Relaxed structures from a DFT study of interstitial O at the 1/2⟨110⟩ 60° dislocation in Rh (Fm-3m)

They can include metastable forms and reference structures, such as a clean host or a free molecule. Learned potentials proposed many of the starting structures, and made any amorphous part.

The defect in the perfect supercell (ORh243), relaxed in PBEsol with the first 33 atoms held:
244
Lattice="20.8401 0 1.3369 11.5778 19.6482 1.3369 0 0 8.0214" pbc="T T T"
Rh 5.403 4.366 1.337
Rh 11.578 6.549 1.337
Rh 6.175 2.183 2.674
Rh 3.087 4.366 2.674
Rh 7.719 4.366 2.674
Rh 23.156 6.549 2.674
Rh 15.437 8.733 2.674
Rh 20.068 8.733 2.674
Rh 16.981 10.916 2.674
Rh 5.403 4.366 4.011
Rh 11.578 6.549 4.011
Rh 20.84 6.549 4.011
Rh 17.753 8.733 4.011
Rh 6.175 2.183 5.348
Rh 3.087 4.366 5.348
Rh 7.719 4.366 5.348
Rh 23.156 6.549 5.348
Rh 15.437 8.733 5.348
Rh 20.068 8.733 5.348
Rh 16.981 10.916 5.348
Rh 5.403 4.366 6.685
Rh 11.578 6.549 6.685
Rh 20.84 6.549 6.685
Rh 17.753 8.733 6.685
Rh 6.175 2.183 8.021
Rh 3.087 4.366 8.021
Rh 7.719 4.366 8.021
Rh 23.156 6.549 8.021
Rh 15.437 8.733 8.021
Rh 20.068 8.733 8.021
Rh 16.981 10.916 8.021
Rh 20.84 6.549 9.358
Rh 17.753 8.733 9.358
Rh 2.322 0.002 1.337
Rh 6.945 0.002 1.337
Rh 11.568 0.007 1.337
Rh 16.209 0.044 1.337
Rh 3.861 2.184 1.337
Rh 8.489 2.185 1.337
Rh 13.116 2.196 1.338
Rh 17.758 2.2 1.337
Rh 10.033 4.367 1.337
Rh 14.663 4.375 1.337
Rh 6.947 6.546 1.337
Rh 16.209 6.553 1.337
Rh 8.492 8.724 1.337
Rh 13.123 8.732 1.337
Rh 10.04 10.902 1.337
Rh 14.667 10.914 1.337
Rh 11.588 13.092 1.337
Rh 13.135 15.281 1.337
Rh 0.011 0.008 2.675
Rh 4.633 0.001 2.674
Rh 9.258 0.003 2.674
Rh 13.881 0.026 2.685
Rh 18.542 0.025 2.675
Rh 1.547 2.186 2.674
Rh 10.802 2.187 2.675
Rh 15.434 2.201 2.677
Rh 20.073 2.19 2.676
Rh 12.347 4.371 2.674
Rh 16.98 4.374 2.674
Rh 21.615 4.37 2.674
Rh 4.631 6.547 2.674
Rh 9.264 6.546 2.673
Rh 13.893 6.553 2.673
Rh 18.524 6.552 2.674
Rh 6.176 8.725 2.674
Rh 10.809 8.727 2.675
Rh 24.697 8.727 2.674
Rh 7.722 10.898 2.677
Rh 12.354 10.912 2.673
Rh 21.608 10.912 2.673
Rh 26.238 10.899 2.674
Rh 9.274 13.074 2.682
Rh 13.899 13.096 2.674
Rh 18.523 13.097 2.674
Rh 23.143 13.089 2.674
Rh 27.787 13.055 2.674
Rh 29.452 15.195 2.672
Rh 10.835 15.279 2.682
Rh 15.442 15.282 2.675
Rh 20.061 15.281 2.674
Rh 24.66 15.269 2.675
O 27.787 16.374 2.674
Rh 12.367 17.468 2.677
Rh 16.983 17.466 2.673
Rh 21.598 17.466 2.675
Rh 30.914 17.478 2.673
Rh 26.122 17.552 2.676
Rh 2.321 0.001 4.011
Rh 6.945 0.001 4.011
Rh 11.567 0.007 4.014
Rh 16.203 0.03 4.017
Rh 3.861 2.184 4.011
Rh 8.489 2.184 4.011
Rh 13.116 2.194 4.011
Rh 17.757 2.198 4.012
Rh 10.033 4.367 4.012
Rh 14.662 4.376 4.011
Rh 19.299 4.371 4.011
Rh 6.947 6.546 4.011
Rh 16.209 6.553 4.011
Rh 8.494 8.723 4.011
Rh 13.123 8.732 4.011
Rh 22.381 8.728 4.011
Rh 10.04 10.906 4.01
Rh 14.667 10.915 4.011
Rh 19.295 10.915 4.011
Rh 23.922 10.908 4.013
Rh 11.589 13.091 4.013
Rh 16.21 13.098 4.011
Rh 20.834 13.097 4.011
Rh 25.454 13.073 4.011
Rh 13.132 15.28 4.011
Rh 17.753 15.281 4.01
Rh 22.367 15.279 4.014
Rh 14.675 17.465 4.011
Rh 19.292 17.466 4.011
Rh 23.9 17.468 4.021
Rh 26.955 15.195 4.106
Rh 28.618 17.552 4.106
Rh 0.011 0.008 5.346
Rh 4.633 0.001 5.348
Rh 9.256 0.001 5.348
Rh 13.883 0.018 5.349
Rh 18.532 0.012 5.348
Rh 1.547 2.186 5.348
Rh 10.804 2.188 5.348
Rh 15.438 2.194 5.348
Rh 20.072 2.189 5.348
Rh 12.347 4.374 5.348
Rh 16.979 4.373 5.348
Rh 21.613 4.368 5.348
Rh 4.631 6.547 5.348
Rh 9.264 6.546 5.348
Rh 13.892 6.553 5.348
Rh 18.524 6.551 5.348
Rh 6.176 8.726 5.348
Rh 10.809 8.724 5.348
Rh 24.698 8.728 5.348
Rh 7.718 10.905 5.348
Rh 12.352 10.911 5.347
Rh 21.609 10.912 5.347
Rh 26.24 10.901 5.349
Rh 9.273 13.081 5.347
Rh 13.9 13.098 5.348
Rh 18.523 13.098 5.348
Rh 23.144 13.091 5.349
Rh 10.825 15.279 5.347
Rh 15.445 15.282 5.348
Rh 20.06 15.282 5.348
Rh 12.359 17.469 5.348
Rh 16.982 17.466 5.347
Rh 21.602 17.468 5.348
Rh 27.793 13.069 5.353
Rh 24.672 15.278 5.354
Rh 29.353 15.266 5.365
Rh 26.22 17.483 5.367
Rh 30.901 17.469 5.353
Rh 2.322 0.002 6.685
Rh 6.946 0 6.685
Rh 11.567 0.007 6.682
Rh 16.203 0.03 6.68
Rh 3.861 2.184 6.684
Rh 8.489 2.184 6.685
Rh 13.116 2.193 6.686
Rh 17.756 2.198 6.684
Rh 10.033 4.367 6.684
Rh 14.662 4.376 6.684
Rh 19.298 4.371 6.685
Rh 6.947 6.546 6.684
Rh 16.209 6.553 6.685
Rh 8.494 8.723 6.684
Rh 13.123 8.732 6.684
Rh 22.382 8.731 6.684
Rh 10.04 10.905 6.685
Rh 14.667 10.915 6.684
Rh 19.295 10.915 6.684
Rh 23.924 10.91 6.684
Rh 11.589 13.092 6.681
Rh 16.21 13.098 6.685
Rh 20.835 13.098 6.685
Rh 25.464 13.087 6.684
Rh 13.132 15.279 6.685
Rh 17.752 15.281 6.685
Rh 22.375 15.278 6.685
Rh 27.011 15.276 6.685
Rh 14.673 17.465 6.684
Rh 19.288 17.465 6.685
Rh 23.909 17.468 6.685
Rh 28.563 17.471 6.685
Rh 0.013 0.01 8.021
Rh 4.633 0.002 8.022
Rh 9.257 0.002 8.022
Rh 13.882 0.025 8.014
Rh 18.542 0.026 8.022
Rh 1.548 2.187 8.022
Rh 10.802 2.186 8.022
Rh 15.434 2.201 8.019
Rh 20.073 2.19 8.02
Rh 12.347 4.371 8.021
Rh 16.98 4.374 8.022
Rh 21.614 4.37 8.022
Rh 4.631 6.547 8.021
Rh 9.263 6.545 8.023
Rh 13.892 6.553 8.023
Rh 18.524 6.552 8.022
Rh 6.175 8.725 8.022
Rh 10.808 8.728 8.021
Rh 24.697 8.727 8.022
Rh 7.722 10.898 8.019
Rh 12.354 10.912 8.021
Rh 21.609 10.912 8.022
Rh 26.239 10.901 8.02
Rh 9.275 13.073 8.011
Rh 13.898 13.096 8.021
Rh 18.523 13.098 8.021
Rh 23.145 13.091 8.02
Rh 27.793 13.069 8.016
Rh 10.833 15.279 8.012
Rh 15.441 15.281 8.021
Rh 20.059 15.282 8.022
Rh 24.673 15.279 8.017
Rh 29.354 15.265 8.002
Rh 12.367 17.468 8.019
Rh 16.981 17.466 8.022
Rh 21.602 17.467 8.022
Rh 26.221 17.481 8.005
Rh 30.902 17.469 8.016
Rh 26.956 15.195 9.263
Rh 28.619 17.553 9.264
Rh 19.299 4.372 9.358
Rh 22.381 8.728 9.359
Rh 19.295 10.915 9.358
Rh 23.923 10.909 9.356
Rh 16.21 13.097 9.358
Rh 20.834 13.097 9.359
Rh 25.454 13.074 9.358
Rh 17.751 15.281 9.359
Rh 22.367 15.279 9.355
Rh 14.672 17.466 9.358
Rh 19.291 17.465 9.358
Rh 23.899 17.468 9.35
